Relaxed point defects in Sr2Nb2O7 (Cmc21)

Each is one defect in a periodic cell, named by the atoms that it adds and removes. Nearby atoms may have rearranged, and its site needn't be the most stable one. Unless it was free, the lattice is the bulk crystal's, which may come from another functional.

Na in place of one Sr atom (NaNb16O56Sr15, charge -1), loosely relaxed in r2SCAN:
88
Lattice="7.9223 0 5.7358 -7.9223 0 5.7358 1.9806 -13.4389 0" pbc="T T T"
O -0.003 -1.196 0.362
O -0.141 -7.632 1.037
O 2.11 -5.411 1.184
O -0.363 -10.394 1.75
O 2.088 -2.482 1.732
Sr 1.98 -7.737 2.407
O -0.01 -4.075 2.581
O 1.978 -12.037 2.685
Sr -1.96 -8.186 2.709
Nb -2.007 -4.368 2.676
Nb 1.994 -4.329 2.687
Nb -0.008 -11.867 2.84
Nb 3.97 -11.882 2.838
Sr -0.006 -1.462 2.881
Sr 3.962 -1.297 2.892
O 3.962 -4.037 3.132
O -1.986 -12.178 3.278
O 5.938 -12.18 3.279
O -1.895 -5.857 3.843
O 6.027 -5.865 3.842
O 1.873 -5.726 3.935
O 0.181 -8.111 4.042
O -4.125 -8.066 4.086
O 3.794 -8.047 4.085
O -1.779 -0.222 4.277
O 1.77 -0.204 4.275
O -4.135 -10.982 4.635
O 0.126 -10.971 4.622
O 3.826 -10.963 4.608
O -1.697 -3.024 4.592
O 1.69 -2.98 4.561
O 6.241 -3.031 4.614
Sr -3.957 -5.713 5.262
Sr 3.958 -5.703 5.261
O -1.975 -9.384 5.382
O 5.943 -9.385 5.378
Sr -0.034 -5.426 5.488
Sr 7.885 -5.412 5.493
Nb -3.997 -9.131 5.6
Nb 0.018 -9.089 5.578
Nb 3.949 -9.118 5.59
Nb 7.964 -9.105 5.591
O -3.961 -1.397 5.563
O 3.956 -1.4 5.56
Na -5.947 -12.123 5.723
Nb -1.962 -1.575 5.737
Nb 1.965 -1.551 5.728
Nb 5.984 -1.555 5.725
Nb -5.981 -1.528 5.715
Sr 1.974 -12.14 5.769
Sr -1.974 -11.962 5.775
Sr 5.948 -11.963 5.775
O 1.976 -9.407 6.046
O -5.944 -9.346 6.073
O -0.002 -1.247 6.127
O -3.808 -7.718 6.826
O 4.101 -7.716 6.83
O -0.133 -7.634 6.783
O 5.777 -5.252 6.827
O -2.138 -5.24 6.823
O 2.104 -5.414 6.927
O -0.212 -13.213 7.142
O 4.172 -13.235 7.142
O -3.715 -13.248 7.169
O 7.67 -13.232 7.174
O 4.267 -10.453 7.461
O -3.6 -10.427 7.461
O -0.317 -10.418 7.499
O -2.091 -2.461 7.502
O 2.094 -2.49 7.477
O 5.833 -2.462 7.49
Sr 1.978 -7.763 8.144
O -0.009 -4.078 8.334
O 1.979 -12.077 8.382
Sr -1.961 -8.214 8.449
Nb -2.005 -4.374 8.417
Nb 1.992 -4.342 8.436
Nb -0.008 -11.875 8.646
Nb 3.973 -11.887 8.638
Sr -0.004 -1.469 8.635
Sr 3.964 -1.299 8.63
O 3.958 -4.04 8.869
O 1.874 -5.745 9.676
O 0.183 -8.15 9.774
O -1.843 -0.257 9.966
O 1.832 -0.234 9.965
O 1.678 -2.986 10.316
O 0.167 -10.997 10.391

Na in place of one Sr atom (NaNb16O56Sr15, charge +1), loosely relaxed in r2SCAN:
88
Lattice="7.9223 0 5.7358 -7.9223 0 5.7358 1.9806 -13.4389 0" pbc="T T T"
Na 1.722 -12.09 0.197
O 0.006 -1.187 0.368
O -0.161 -7.698 1.117
O 2.018 -5.437 1.244
O -0.381 -10.425 1.693
O 2.082 -2.557 1.691
Sr 1.936 -7.756 2.452
O 1.969 -12.045 2.675
Nb -2.01 -4.387 2.689
Nb -0.041 -11.858 2.837
Sr -2.007 -8.269 2.763
Nb 1.978 -4.382 2.77
O -0.018 -4.091 2.804
Nb 3.956 -11.906 2.856
Sr -0.051 -1.47 2.926
Sr 4.009 -1.319 2.925
O 3.964 -4.074 3.042
O 5.955 -12.152 3.174
O -2.02 -12.098 3.276
O -2.085 -5.879 3.861
O 6.009 -5.846 3.91
O 3.831 -7.98 4.029
O 1.928 -5.776 3.996
O 0.11 -8.025 4.116
O 1.791 -0.138 4.235
O -1.816 -0.186 4.27
O 3.84 -10.905 4.519
O 1.82 -2.93 4.48
O 0.131 -10.926 4.584
O -1.843 -3.007 4.601
O 6.113 -2.947 4.568
O -4.258 -11.906 4.74
O 5.97 -9.331 5.266
Sr 3.984 -5.638 5.342
Sr -0.075 -5.629 5.406
Sr 7.929 -5.631 5.441
Sr -3.928 -5.226 5.441
O -1.996 -9.426 5.455
Nb 3.976 -9.058 5.53
Nb 0.025 -9.098 5.615
Nb 7.966 -9.094 5.597
O -3.956 -1.278 5.633
O 3.956 -1.283 5.564
Sr 1.963 -12.114 5.684
Sr 5.988 -11.942 5.678
Nb -4 -9.157 5.749
Nb 1.979 -1.545 5.695
Nb 5.958 -1.512 5.743
Sr -1.883 -11.991 5.823
Nb -1.973 -1.543 5.754
Nb -5.977 -1.474 5.887
O 2.008 -9.379 5.979
O 0.023 -1.245 6.039
O -5.947 -9.426 6.139
O -3.866 -7.542 6.59
O 4.123 -7.688 6.811
O 5.88 -5.242 6.825
O -0.094 -7.676 6.854
O 2.03 -5.401 6.947
O -1.993 -5.289 6.915
O 4.166 -13.194 7.133
O -3.716 -13.308 7.183
O -0.096 -13.236 7.16
O 7.669 -13.222 7.169
O -3.668 -10.488 7.325
O 4.41 -10.426 7.25
O -0.289 -10.429 7.442
O 2.096 -2.466 7.398
O -2.055 -2.479 7.487
O 5.857 -2.454 7.471
Sr 2.029 -7.768 8.192
O 2.034 -11.908 8.282
Nb 4.006 -11.8 8.422
Nb 2.001 -4.304 8.432
Sr -1.911 -8.079 8.475
Nb -1.965 -4.36 8.486
Nb 0.039 -11.851 8.626
O 0.029 -4.02 8.563
Sr -0.017 -1.418 8.62
Sr 3.976 -1.334 8.678
O 3.965 -3.954 8.779
O 3.692 -8.975 9.65
O 2.051 -5.677 9.721
O 0.235 -7.998 9.861
O -1.805 -0.175 9.977
O 3.747 -13.349 10.073
O 1.856 -2.615 10.13
O 0.176 -10.943 10.344

Na in place of one Sr atom (NaNb16O56Sr15, charge +3, atomic moments summing to 1.7 μB), loosely relaxed in r2SCAN:
88
Lattice="7.9223 0 5.7358 -7.9223 0 5.7358 1.9806 -13.4389 0" pbc="T T T"
O -0.155 -7.707 1.12
O 1.895 -5.37 1.146
O 0.068 -13.256 1.437
O -0.338 -10.498 1.631
O -1.899 -2.497 1.745
O 1.971 -2.492 1.752
Na 1.531 -7.686 2.537
O 3.834 -7.403 2.64
Sr -2.025 -7.864 2.697
Nb -1.949 -4.379 2.679
Nb 1.967 -4.444 2.727
O 3.954 -4.117 2.718
O 1.965 -11.963 2.937
Nb -0.035 -11.874 2.851
Nb 3.97 -11.85 2.864
Sr 3.985 -1.476 2.93
Sr -0.011 -1.343 2.866
O -1.989 -12.286 3.082
O 5.938 -12.248 3.054
O 0.019 -4.046 3.097
O 5.828 -5.968 3.854
O 2.107 -5.87 3.926
O -2.103 -5.761 3.942
O 0.02 -7.99 4.144
O -4.1 -8.075 4.227
O -1.889 -0.176 4.312
O 1.92 -0.225 4.254
O -2.288 -2.976 4.541
O 7.966 -10.956 4.612
O -0.06 -10.903 4.606
O 3.932 -10.94 4.645
O 5.748 -3.054 4.575
O 2.219 -3.05 4.582
O -5.69 -2.937 4.557
O -3.946 -10.961 4.69
O 5.914 -9.293 5.33
Sr -0.022 -5.706 5.336
Sr 7.926 -5.737 5.283
Sr -3.983 -4.982 5.398
Sr 3.992 -5.253 5.503
Sr 1.919 -12.153 5.642
Nb -3.971 -9.305 5.561
Nb 0.067 -9.084 5.608
Sr -5.998 -12.165 5.723
Sr 6.015 -12.106 5.722
Nb 7.997 -9.114 5.686
Nb -1.999 -1.585 5.746
Nb 1.992 -1.601 5.698
Nb 5.925 -1.62 5.737
Sr -1.906 -12.035 5.835
O -2.028 -9.198 5.792
Nb -5.927 -1.59 5.812
O -0.002 -1.475 5.779
O 7.943 -1.396 5.766
O 2.021 -9.463 5.908
O 3.968 -1.238 5.931
O -3.984 -1.135 5.915
Nb 4.05 -9.383 5.978
O -5.898 -9.444 6.1
O 4.018 -7.605 6.556
O -1.974 -5.397 6.829
O 0.007 -7.716 6.901
O 1.885 -5.392 6.903
O 6.074 -5.397 6.907
O 3.902 -13.128 7.042
O -4.043 -13.152 7.099
O -4.043 -7.306 7.13
O 0.112 -13.277 7.181
O -0.238 -10.489 7.423
O -2.012 -2.549 7.448
O 1.941 -2.402 7.512
O -3.689 -10.305 7.568
O 4.321 -10.32 7.585
Sr 2.059 -7.675 8.217
O 3.968 -4.063 8.338
Nb -1.995 -4.491 8.408
Nb 1.961 -4.314 8.386
Sr -1.685 -8.469 8.487
Nb 3.971 -12.137 8.644
Nb 0.001 -11.905 8.615
Sr -0.097 -1.469 8.608
O 2.015 -11.941 8.668
O -0.037 -4.065 8.738
Sr 4.029 -1.488 8.668
O 2.087 -5.673 9.662
O 0.273 -8.068 9.894
O 1.865 -0.178 9.909
O -1.921 -0.216 10.029

Na in place of one Sr atom (NaNb16O56Sr15, atomic moments summing to 0.9 μB), loosely relaxed in r2SCAN:
88
Lattice="7.9223 0 5.7358 -7.9223 0 5.7358 1.9806 -13.4389 0" pbc="T T T"
Na 1.718 -12.098 0.204
O 0.015 -1.178 0.38
O -0.188 -7.682 1.125
O 2.014 -5.429 1.244
O -0.422 -10.41 1.686
O 2.094 -2.558 1.7
O -2.043 -2.445 1.76
Sr 1.932 -7.749 2.449
O 1.938 -12.004 2.635
Nb -2.009 -4.373 2.68
Nb -0.031 -11.857 2.836
Sr -1.999 -8.331 2.794
Nb 1.98 -4.375 2.776
O -0.012 -4.091 2.826
Nb 3.946 -11.941 2.879
Sr -0.047 -1.469 2.929
Sr 4.01 -1.315 2.938
O 3.963 -4.075 3.057
O 5.982 -12.097 3.15
O -2.035 -12.094 3.289
O -2.087 -5.883 3.843
O 5.997 -5.857 3.895
O 3.823 -7.973 4.033
O 1.935 -5.774 3.998
O 0.132 -8.02 4.129
O 1.808 -0.128 4.229
O -1.823 -0.18 4.254
O 3.826 -10.898 4.519
O 1.827 -2.915 4.479
O 0.136 -10.918 4.582
O -1.848 -3.007 4.608
O 6.114 -2.939 4.566
O -4.268 -11.94 4.745
O 5.963 -9.326 5.235
Sr 3.99 -5.647 5.341
O -1.977 -9.393 5.426
Sr -0.08 -5.649 5.389
Sr 7.935 -5.636 5.409
Sr -3.929 -5.226 5.428
Nb 3.975 -9.058 5.535
Nb 0.024 -9.101 5.635
Nb 7.958 -9.089 5.618
O -3.963 -1.265 5.62
O 3.968 -1.307 5.599
Sr 1.952 -12.096 5.705
Sr 5.985 -11.922 5.681
Nb 1.975 -1.524 5.695
Nb 5.951 -1.502 5.745
Sr -1.887 -11.982 5.835
Nb -3.997 -9.196 5.775
Nb -1.969 -1.533 5.753
Nb -5.977 -1.481 5.886
O 2.022 -9.368 5.993
O 0.006 -1.239 6.042
O -5.971 -9.38 6.143
O -3.862 -7.55 6.573
O 4.137 -7.692 6.829
O 5.892 -5.203 6.803
O -0.088 -7.67 6.87
O 2.029 -5.399 6.931
O -1.992 -5.268 6.899
O 4.166 -13.18 7.125
O -3.707 -13.321 7.19
O -0.094 -13.24 7.157
O 7.657 -13.213 7.155
O 4.434 -10.43 7.223
O -3.669 -10.491 7.271
O -0.246 -10.424 7.415
O 2.074 -2.469 7.425
O -2.071 -2.48 7.494
Sr 2.04 -7.797 8.22
O 2.044 -11.906 8.274
Nb 4.002 -11.777 8.431
Nb 2.005 -4.296 8.411
Sr -1.911 -8.11 8.488
Nb -1.963 -4.355 8.481
Nb 0.03 -11.857 8.642
O 0.024 -4.042 8.583
Sr -0.019 -1.424 8.619
Sr 3.971 -1.318 8.666
O 3.969 -3.957 8.774
O 3.682 -9.149 9.644
O 2.065 -5.685 9.707
O 0.23 -7.993 9.871
O -1.799 -0.166 9.97
O 3.737 -13.377 10.055
O 1.85 -2.646 10.149
O 0.188 -10.933 10.351

Na in place of one Sr atom (NaNb16O56Sr15, charge +2, atomic moments summing to 0.9 μB), loosely relaxed in r2SCAN:
88
Lattice="7.9223 0 5.7358 -7.9223 0 5.7358 1.9806 -13.4389 0" pbc="T T T"
O 0.014 -7.689 1.148
O 1.933 -5.455 1.215
O 3.757 -13.294 1.328
O 0.204 -13.3 1.379
O 0.161 -10.56 1.519
O 1.865 -2.556 1.672
O -1.826 -2.516 1.669
Sr -2.033 -7.7 2.498
O 3.964 -4.066 2.559
O 3.65 -8.243 2.683
Nb -1.95 -4.337 2.716
Nb -0.002 -11.892 2.807
Nb 3.95 -11.92 2.844
Na 1.533 -7.672 2.758
Nb 1.985 -4.463 2.755
Sr 3.987 -1.493 2.869
Sr -0.002 -1.33 2.864
O 1.972 -12.149 3.141
O 0.022 -4.065 3.124
O 4.221 -8.242 3.891
O 2.113 -5.811 4.015
O 5.816 -5.751 4.024
O -2.156 -5.664 4.01
O -0.213 -7.927 4.136
O -3.851 -8.013 4.198
O 2.125 -0.245 4.185
O -2.134 -0.128 4.267
O 5.799 -0.15 4.263
O 4.082 -10.953 4.529
O -3.756 -10.883 4.501
O -0.228 -10.867 4.473
O -5.605 -2.907 4.512
O -2.331 -2.926 4.484
O 5.648 -2.942 4.493
O 2.325 -3.042 4.555
O 1.982 -9.424 5.416
Sr -0.022 -5.673 5.35
Sr 7.957 -5.65 5.37
Nb -3.904 -9.304 5.484
Sr -3.957 -4.881 5.546
O 0.004 -1.443 5.49
Nb 0.023 -9.067 5.551
Sr 3.939 -5.222 5.633
Sr 6.009 -12.1 5.675
Sr -5.98 -12.002 5.732
Sr 1.89 -12.006 5.659
O -5.873 -9.319 5.652
Nb 7.95 -9.049 5.651
Nb 2.009 -1.596 5.671
Nb -1.982 -1.537 5.716
Nb 5.921 -1.541 5.714
Sr -1.936 -12.107 5.81
Nb 3.935 -9.273 5.825
Nb -5.938 -1.563 5.794
O 5.929 -9.378 5.894
O -2.028 -9.204 6.079
O -3.971 -1.198 6.051
O 3.958 -1.22 6.062
O 3.861 -7.607 6.657
O 0.214 -7.731 6.842
O 3.732 -13.193 6.989
O -1.913 -5.532 7.007
O 6.077 -5.458 6.99
O 1.814 -5.386 6.989
O 0.228 -13.329 7.128
O 0.143 -10.578 7.245
O -4.067 -10.598 7.272
O 3.717 -10.416 7.385
O -1.886 -2.578 7.37
O 1.85 -2.427 7.448
Sr -1.77 -7.771 8.226
O 3.962 -4.034 8.215
O 5.924 -12.124 8.314
O -1.969 -12.168 8.441
Sr 2.056 -7.75 8.45
Nb 3.953 -12.114 8.532
Nb -1.981 -4.397 8.486
Nb 1.961 -4.299 8.453
Nb 0.016 -11.888 8.565
Sr 4.006 -1.494 8.618
Sr -0.074 -1.386 8.621
O 1.998 -12.143 8.899
O -0.02 -4.027 8.858
O 2.149 -5.654 9.743
O 0.016 -7.939 9.883
O 2.144 -0.122 9.874
O -0.065 -10.863 10.212
O 0.017 -1.373 11.231

One O vacancy (Nb16O55Sr16, charge +2), loosely relaxed in r2SCAN:
87
Lattice="7.9223 0 5.7358 -7.9223 0 5.7358 1.9806 -13.4389 0" pbc="T T T"
O 0.222 -7.624 1.107
O 3.781 -13.26 1.406
O 0.19 -13.234 1.411
O 0.302 -10.432 1.705
O 3.639 -10.432 1.718
O 1.826 -2.598 1.667
O -1.872 -2.516 1.685
O 3.899 -4.107 2.396
Sr -1.94 -7.772 2.47
Nb -1.983 -4.343 2.679
Sr 1.992 -8.311 2.793
Sr 4.021 -1.377 2.831
Sr -0.035 -1.275 2.842
Nb 0.009 -11.876 2.867
Nb 3.935 -11.874 2.873
Nb 2.018 -4.083 3.081
O 0.035 -4.04 3.059
O 1.976 -12.181 3.25
O 2.065 -5.846 3.674
O -2.009 -5.726 3.946
O 5.788 -5.689 3.937
O 4.115 -8.061 4.141
O -3.784 -7.975 4.124
O -0.139 -8.028 4.141
O 2.17 -0.28 4.215
O -5.757 -0.19 4.237
O -2.165 -0.178 4.269
O 5.736 -0.143 4.287
O -5.742 -2.966 4.52
O -2.23 -2.964 4.502
O 5.66 -2.91 4.454
O 4.095 -10.987 4.617
O -3.829 -10.905 4.589
O -0.164 -10.941 4.589
O 7.834 -10.895 4.569
O 2.344 -3.095 4.63
Sr 0.017 -5.752 5.308
Sr 7.822 -5.623 5.258
O 1.981 -9.386 5.409
O -5.93 -9.348 5.396
Sr -3.885 -5.444 5.437
Sr 3.932 -5.639 5.533
O 0.012 -1.42 5.511
Nb -0.03 -9.112 5.643
Nb 3.98 -9.113 5.64
Nb -3.956 -8.998 5.631
Nb 7.923 -9.039 5.617
Nb -5.936 -1.551 5.71
Nb -1.995 -1.556 5.696
Nb 5.907 -1.549 5.702
Sr -1.98 -12.118 5.791
Sr 5.996 -12.069 5.775
Sr -5.952 -11.947 5.772
Sr 1.938 -11.938 5.776
Nb 1.975 -1.379 5.851
O 5.974 -9.386 6.046
O -2.013 -9.373 6.064
O -3.974 -1.271 6.054
O 3.959 -1.239 6.102
O -4.161 -7.577 6.847
O 0.119 -7.726 6.885
O 3.848 -7.712 6.888
O -1.849 -5.466 6.915
O 6.029 -5.452 6.93
O 1.864 -5.406 6.921
O 3.756 -13.283 7.051
O 0.171 -13.276 7.153
O 0.301 -10.492 7.394
O 3.674 -10.506 7.42
O -1.861 -2.508 7.422
O 1.863 -2.528 7.454
Sr -2.016 -7.757 8.208
O 5.924 -12.092 8.398
O -1.983 -12.046 8.425
Nb 1.937 -4.387 8.438
Nb -2 -4.342 8.372
O 3.956 -4.119 8.408
Sr 1.985 -8.025 8.518
Nb 0.023 -11.882 8.611
Sr 3.974 -1.501 8.643
Nb 3.949 -11.855 8.679
Sr -0.025 -1.372 8.663
O -0.029 -4.081 8.811
O 1.999 -12.23 8.954
O 2.027 -5.761 9.762
O -0.177 -7.946 9.87
O -0.015 -1.345 11.295

One O vacancy (Nb16O55Sr16), loosely relaxed in r2SCAN:
87
Lattice="7.9223 0 5.7358 -7.9223 0 5.7358 1.9806 -13.4389 0" pbc="T T T"
O 1.894 -5.207 1.048
O 0.199 -7.694 1.156
O 0.118 -13.226 1.413
O 3.847 -13.204 1.409
O 0.362 -10.441 1.709
O 3.594 -10.424 1.726
O -1.854 -2.492 1.686
O 1.873 -2.455 1.719
Sr -2.011 -7.779 2.496
O -1.979 -11.906 2.726
Nb 1.963 -4.383 2.667
Nb -1.972 -4.348 2.655
O 3.961 -4.046 2.717
Sr 1.991 -8.233 2.82
Nb 0.026 -11.876 2.885
Nb 3.933 -11.877 2.885
Sr 3.967 -1.466 2.862
Sr 0.001 -1.362 2.914
O -0.003 -4.067 3.038
O 1.98 -12.257 3.27
O 2.032 -5.873 3.82
O -2.076 -5.735 3.917
O 5.904 -5.736 3.927
O 4.175 -8.066 4.129
O -0.206 -8.045 4.134
O -3.922 -8.062 4.158
O -5.71 -0.16 4.27
O -2.229 -0.16 4.258
O 2.227 -0.178 4.251
O 5.714 -0.142 4.276
O -5.776 -2.959 4.506
O 2.12 -2.968 4.518
O -2.13 -2.924 4.484
O 5.797 -2.915 4.479
O -0.088 -10.951 4.635
O 4.048 -10.953 4.646
O -3.95 -10.913 4.637
O 7.913 -10.915 4.628
Sr -0.008 -5.693 5.273
Sr 7.957 -5.697 5.285
O 1.981 -9.303 5.405
Sr -4.008 -5.622 5.429
Sr 3.945 -5.603 5.409
Nb -0.011 -9.116 5.64
Nb 3.977 -9.108 5.637
O 0 -1.239 5.581
Nb -3.905 -9.092 5.691
Nb 7.867 -9.099 5.688
Nb -5.925 -1.561 5.718
Nb -1.998 -1.53 5.703
Nb 1.995 -1.549 5.71
Nb 5.929 -1.532 5.709
Sr -1.998 -12.134 5.753
Sr 5.949 -12.133 5.755
Sr -5.937 -12.004 5.778
Sr 1.983 -11.974 5.806
O -1.98 -9.458 6.089
O 5.941 -9.461 6.093
O -3.96 -1.29 6.064
O 3.964 -1.297 6.058
O 1.887 -5.266 6.778
O -4.142 -7.668 6.894
O 0.1 -7.688 6.86
O 3.863 -7.658 6.852
O 6.029 -5.451 6.906
O -1.922 -5.448 6.91
O 0.106 -13.222 7.148
O 3.864 -13.199 7.136
O 0.357 -10.434 7.447
O -1.859 -2.497 7.417
O 1.861 -2.454 7.443
O 3.599 -10.419 7.467
Sr -1.956 -7.774 8.232
Sr 1.992 -8.145 8.393
Nb 1.964 -4.377 8.366
Nb -1.968 -4.347 8.4
O 3.96 -4.03 8.379
O -1.98 -11.905 8.462
Nb 0.019 -11.868 8.621
Nb 3.94 -11.871 8.622
Sr 3.953 -1.463 8.596
Sr -0.005 -1.358 8.646
O 0.004 -4.053 8.751
O 1.982 -12.253 8.942
O 2.044 -5.843 9.544
O -0.038 -8.052 9.887
O 0.005 -1.267 11.321

One O vacancy (Nb16O55Sr16, charge +1, atomic moments summing to 0.9 μB), loosely relaxed in r2SCAN:
87
Lattice="7.9223 0 5.7358 -7.9223 0 5.7358 1.9806 -13.4389 0" pbc="T T T"
O 0.223 -7.624 1.099
O 3.776 -13.26 1.416
O 0.196 -13.224 1.41
O 0.335 -10.422 1.713
O 3.622 -10.426 1.724
O 1.814 -2.617 1.663
O -1.851 -2.514 1.686
O 3.919 -4.091 2.426
Sr -1.937 -7.763 2.457
Nb -1.979 -4.335 2.697
Sr 2 -8.326 2.776
Sr 4.022 -1.376 2.834
Sr -0.028 -1.272 2.849
Nb 0.009 -11.871 2.868
Nb 3.936 -11.871 2.875
O 0.016 -4.059 3.069
Nb 2.009 -4.097 3.07
O 1.984 -12.189 3.268
O 2.066 -5.864 3.665
O -2.026 -5.736 3.949
O 5.791 -5.691 3.938
O 4.126 -8.066 4.134
O -3.78 -8.001 4.097
O -0.14 -8.04 4.133
O 2.176 -0.264 4.228
O -5.748 -0.197 4.227
O -2.193 -0.176 4.251
O 5.737 -0.135 4.279
O 5.703 -2.907 4.439
O -5.727 -2.983 4.527
O -2.254 -2.97 4.486
O 4.102 -10.979 4.624
O -3.842 -10.922 4.608
O -0.132 -10.948 4.616
O 7.804 -10.891 4.585
O 2.299 -3.113 4.624
Sr 0.011 -5.761 5.302
Sr 7.821 -5.623 5.255
O 1.989 -9.376 5.41
O -5.94 -9.339 5.376
Sr -3.888 -5.44 5.446
Sr 3.938 -5.621 5.537
O -0.025 -1.397 5.5
Nb -0.032 -9.122 5.64
Nb 3.979 -9.11 5.64
Nb -3.957 -9.032 5.598
Nb 7.915 -9.048 5.609
Nb -5.928 -1.556 5.705
Nb -1.977 -1.544 5.689
Nb 5.906 -1.54 5.71
Sr -1.984 -12.127 5.771
Sr 5.983 -12.092 5.782
Sr -5.948 -11.946 5.768
Sr 1.954 -11.948 5.781
Nb 1.98 -1.406 5.836
O -2.006 -9.378 6.058
O 5.971 -9.382 6.068
O -3.989 -1.265 6.067
O 3.996 -1.271 6.094
O -4.158 -7.595 6.821
O 0.119 -7.726 6.879
O 3.849 -7.695 6.879
O -1.848 -5.457 6.915
O 1.855 -5.412 6.914
O 6.033 -5.445 6.935
O 0.149 -13.26 7.148
O 3.786 -13.255 7.1
O 0.31 -10.476 7.408
O 3.656 -10.488 7.423
O -1.858 -2.501 7.418
O 1.86 -2.522 7.475
Sr -2.023 -7.745 8.186
O -1.993 -12.036 8.42
O 5.948 -12.011 8.424
Nb 1.938 -4.387 8.432
Nb -2.001 -4.328 8.382
O 3.947 -4.12 8.379
Sr 1.981 -8.03 8.507
Nb 0.028 -11.881 8.613
Nb 3.94 -11.879 8.64
Sr 3.973 -1.515 8.638
Sr -0.026 -1.367 8.667
O -0.019 -4.082 8.816
O 1.977 -12.212 8.974
O 2.031 -5.767 9.759
O -0.191 -7.949 9.864
O 0.004 -1.326 11.289
